Relaxed structures: Aea2 Si2CN4(100) on Pmc21 ScAlN2(010) [wurtzite (10-10)]

2 cells of Si2CN4(100) on 4 of ScAlN2(010), with [001] along [001]; the film is strained by +2.0% and −4.7% in the plane and +2.3% along its normal. The learned potential PET-MAD placed the film on the substrate, for up to three pairs of terminations. DFT then relaxed up to 6 Å on each side of the interface, with the rest of the substrate held and the rest of the film rigid, and the same atoms of each slab alone.

The interface (32 Al, 14 C, 120 N, 32 Sc and 28 Si atoms), relaxed in r2SCAN+rVV10:
226
Lattice="0 4.9339 0 -13.2869 0 0 0 0 56" pbc="T T F"
N -9.972 2.862 7.588
N -6.65 2.862 7.588
N -3.328 2.862 7.588
N -0.006 2.862 7.588
Sc -9.971 4.903 7.563
Sc -6.649 4.903 7.563
Sc -3.328 4.903 7.563
Sc -0.006 4.903 7.563
Al -11.633 2.433 8.425
Al -8.311 2.433 8.425
Al -4.989 2.433 8.425
Al -1.668 2.433 8.425
N -11.633 0.511 8.57
N -8.311 0.511 8.57
N -4.989 0.511 8.57
N -1.667 0.511 8.57
N -11.631 2.97 10.24
N -8.31 2.97 10.24
N -4.988 2.97 10.24
N -1.666 2.97 10.24
Al -11.631 4.844 10.36
Al -8.309 4.844 10.36
Al -4.988 4.844 10.36
Al -1.666 4.844 10.36
N -9.97 0.309 11.265
N -6.648 0.309 11.265
N -3.326 0.309 11.265
N -0.005 0.309 11.265
Sc -9.969 2.473 11.312
Sc -6.647 2.473 11.312
Sc -3.325 2.473 11.312
Sc -0.004 2.473 11.312
Sc -9.965 0.003 13.381
Sc -6.644 0.003 13.381
Sc -3.322 0.003 13.381
Sc 0 0.003 13.381
N -9.965 2.775 13.429
N -6.644 2.775 13.429
N -3.322 2.775 13.429
N 0 2.775 13.429
Al -11.626 2.375 14.356
Al -8.304 2.375 14.356
Al -4.983 2.375 14.356
Al -1.661 2.375 14.356
N -11.626 0.497 14.475
N -8.304 0.497 14.475
N -4.983 0.497 14.475
N -1.661 0.497 14.475
N -11.626 2.964 16.127
N -8.304 2.964 16.127
N -4.983 2.964 16.127
N -1.661 2.964 16.127
Al -11.626 4.842 16.246
Al -8.304 4.842 16.246
Al -4.983 4.842 16.246
Al -1.661 4.842 16.246
N -9.965 0.308 17.173
N -6.644 0.308 17.173
N -3.322 0.308 17.173
N 0 0.308 17.173
Sc -9.965 2.47 17.221
Sc -6.644 2.47 17.221
Sc -3.322 2.47 17.221
Sc 0 2.47 17.221
Sc -9.965 0.003 19.297
Sc -6.644 0.003 19.297
Sc -3.322 0.003 19.297
Sc 0 0.003 19.297
N -9.965 2.775 19.344
N -6.644 2.775 19.344
N -3.322 2.775 19.344
N 0 2.775 19.344
Al -11.626 2.375 20.272
Al -8.304 2.375 20.272
Al -4.983 2.375 20.272
Al -1.661 2.375 20.272
N -11.626 0.497 20.39
N -8.304 0.497 20.39
N -4.983 0.497 20.39
N -1.661 0.497 20.39
N -11.626 2.964 22.043
N -8.304 2.964 22.043
N -4.983 2.964 22.043
N -1.661 2.964 22.043
Al -11.626 4.842 22.162
Al -8.304 4.842 22.162
Al -4.983 4.842 22.162
Al -1.661 4.842 22.162
N -9.965 0.308 23.089
N -6.644 0.308 23.089
N -3.322 0.308 23.089
N 0 0.308 23.089
Sc -9.965 2.47 23.137
Sc -6.644 2.47 23.137
Sc -3.322 2.47 23.137
Sc 0 2.47 23.137
Sc -9.97 0.028 25.202
Sc -6.656 0.008 25.206
Sc -0.012 0.013 25.222
N -6.656 2.782 25.232
N -0.011 2.785 25.25
Sc -3.308 4.909 25.197
N -3.305 2.748 25.252
N -9.964 2.811 25.252
Al -5.002 2.34 26.113
Al -11.627 2.416 26.172
Al -8.307 2.418 26.195
Al -1.638 2.351 26.192
N -11.624 0.541 26.273
N -8.325 0.543 26.287
N -4.958 0.457 26.269
N -1.691 0.464 26.344
N -5.028 2.883 27.863
N -11.644 3.057 27.927
N -1.618 2.894 27.985
N -8.268 3.059 27.971
Al -5.071 4.733 28.03
Al -11.709 0.012 28.064
Al -8.216 0.013 28.069
Al -1.575 4.749 28.113
Sc -3.369 2.161 28.786
N -6.602 0.404 28.855
N -0.011 0.422 28.9
N -9.998 0.595 29.045
Sc -9.972 2.727 28.988
N -3.384 0.006 29.132
Sc -13.254 2.425 29.099
Sc -6.585 2.43 29.087
N -3.888 2.562 30.713
Si -3.47 4.231 30.744
Si -10.078 0.362 30.785
N -10.311 3.646 30.857
N -13.065 3.159 31.305
N -6.475 2.042 31.361
C -0.811 3.82 31.407
N -1.853 4.402 31.395
N -8.54 0.786 31.464
C -7.508 1.372 31.461
Si -4.82 1.654 31.814
N -11.144 1.319 31.887
Si -11.428 3.037 31.902
N -4.489 4.9 31.956
N -4.698 2.237 33.413
N -11.351 3.961 33.396
Si -4.917 3.952 33.417
Si -11.542 0.739 33.453
N -6.526 4.437 33.641
N -13.156 1.018 33.794
C -1.014 1.331 33.919
C -7.622 4.009 33.909
N -2.157 1.697 34.016
N -8.733 3.634 34.137
Si -3.715 1.28 34.516
Si -10.322 3.391 34.613
N -10.663 1.692 34.672
N -3.994 4.515 34.73
N -3.933 1.882 36.091
N -10.576 4.349 36.091
Si -10.196 1.098 36.195
Si -3.552 3.564 36.195
N -8.607 1.631 36.43
N -1.963 4.098 36.43
C -7.497 1.306 36.74
C -0.854 3.773 36.74
N -6.397 0.995 37.071
N -13.041 3.462 37.071
Si -4.744 1.051 37.368
Si -11.387 3.518 37.368
N -11.008 1.842 37.51
N -4.364 4.309 37.51
N -4.372 1.832 38.848
N -11.016 4.299 38.848
Si -11.381 1.045 38.985
Si -4.737 3.512 38.985
N -13.03 0.994 39.28
N -6.387 3.461 39.28
C -0.849 1.281 39.598
C -7.493 3.748 39.598
N -1.957 1.607 39.92
N -8.6 4.074 39.92
Si -3.549 1.095 40.157
Si -10.192 3.561 40.157
N -10.577 1.881 40.261
N -3.933 4.348 40.261
N -3.933 1.882 41.663
N -10.576 4.349 41.663
Si -10.196 1.098 41.767
Si -3.552 3.564 41.767
N -8.607 1.631 42.002
N -1.963 4.098 42.002
C -7.497 1.306 42.312
C -0.854 3.773 42.312
N -6.397 0.995 42.643
N -13.041 3.462 42.643
Si -4.744 1.051 42.94
Si -11.387 3.518 42.94
N -11.008 1.842 43.082
N -4.364 4.309 43.082
N -4.354 1.851 44.409
N -10.998 4.318 44.409
Si -11.429 1.055 44.548
Si -4.786 3.522 44.548
N -13.113 1.153 44.812
N -6.469 3.62 44.812
C -0.905 1.247 45.326
C -7.548 3.715 45.326
Si -3.655 1.074 45.793
N -10.624 1.845 45.846
Si -10.299 3.541 45.793
N -3.981 4.312 45.846
N -1.986 1.38 45.853
N -8.629 3.848 45.853
N -4.423 1.876 47.155
N -11.067 4.343 47.155
Si -10.779 1.108 47.442
Si -4.136 3.575 47.442
Si -5.541 0.94 48.029
Si -12.184 3.407 48.029
N -9.246 1.201 48.196
N -2.602 3.668 48.196
C -8.091 1.448 48.303
N -11.953 1.855 48.341
C -1.447 3.915 48.303
N -5.309 4.322 48.341
N -6.92 1.782 48.452
N -0.277 4.248 48.452

The strained slab of Aea2 Si2CN4(100) alone (14 C, 56 N and 28 Si atoms), relaxed in r2SCAN+rVV10:
98
Lattice="0 4.9339 0 -13.2869 0 0 0 0 32" pbc="T T F"
N -8.109 1.811 7.144
N -1.466 4.278 7.143
C -6.93 1.505 7.247
C -0.286 3.972 7.247
N -5.765 1.261 7.312
N -3.075 1.905 7.258
N -12.409 3.728 7.312
N -9.719 4.372 7.258
Si -9.496 0.995 7.549
Si -2.853 3.461 7.549
Si -4.268 1.159 8.134
Si -10.911 3.626 8.134
N -10.617 1.925 8.42
N -3.973 4.392 8.42
N -13.056 1.453 9.67
N -4.457 1.888 9.734
N -6.413 3.92 9.669
N -11.1 4.355 9.734
Si -11.396 1.127 9.776
Si -4.752 3.593 9.776
C -0.857 1.363 10.196
C -7.5 3.83 10.196
N -1.947 1.331 10.699
N -8.59 3.798 10.699
Si -3.605 1.103 11.011
Si -10.249 3.57 11.011
N -10.687 1.895 11.157
N -4.043 4.362 11.157
N -3.943 1.89 12.519
N -10.587 4.357 12.519
Si -10.206 1.106 12.623
Si -3.563 3.573 12.623
N -8.617 1.639 12.858
N -1.974 4.106 12.858
C -7.508 1.315 13.168
C -0.864 3.782 13.168
N -6.408 1.003 13.499
N -13.051 3.47 13.499
Si -4.755 1.059 13.796
Si -11.398 3.526 13.796
N -11.018 1.85 13.939
N -4.375 4.317 13.939
N -4.383 1.84 15.276
N -11.026 4.307 15.276
Si -11.391 1.053 15.413
Si -4.748 3.52 15.413
N -13.041 1.002 15.709
N -6.398 3.469 15.709
C -0.86 1.289 16.026
C -7.503 3.756 16.026
N -1.967 1.616 16.349
N -8.611 4.083 16.349
Si -3.559 1.103 16.585
Si -10.203 3.57 16.585
N -10.587 1.89 16.689
N -3.944 4.357 16.689
N -3.943 1.89 18.091
N -10.587 4.357 18.091
Si -10.206 1.106 18.195
Si -3.563 3.573 18.195
N -8.617 1.639 18.43
N -1.974 4.106 18.43
C -7.508 1.315 18.741
C -0.864 3.782 18.741
N -6.408 1.003 19.071
N -13.051 3.47 19.071
Si -4.755 1.059 19.368
Si -11.398 3.526 19.368
N -11.018 1.85 19.511
N -4.375 4.317 19.511
N -4.365 1.86 20.837
N -11.008 4.327 20.837
Si -11.44 1.063 20.976
Si -4.796 3.53 20.976
N -13.123 1.162 21.24
N -6.48 3.629 21.24
C -0.915 1.256 21.755
C -7.559 3.723 21.755
Si -3.666 1.083 22.221
Si -10.309 3.55 22.221
N -1.996 1.389 22.282
N -10.635 1.854 22.274
N -8.64 3.856 22.282
N -3.991 4.321 22.274
N -4.434 1.885 23.583
N -11.077 4.351 23.583
Si -10.79 1.116 23.87
Si -4.146 3.583 23.87
Si -5.551 0.949 24.457
Si -12.195 3.416 24.457
N -9.256 1.21 24.625
N -2.613 3.677 24.625
C -8.101 1.456 24.731
C -1.458 3.923 24.731
N -11.963 1.864 24.769
N -5.32 4.331 24.769
N -6.931 1.79 24.88
N -0.287 4.257 24.88
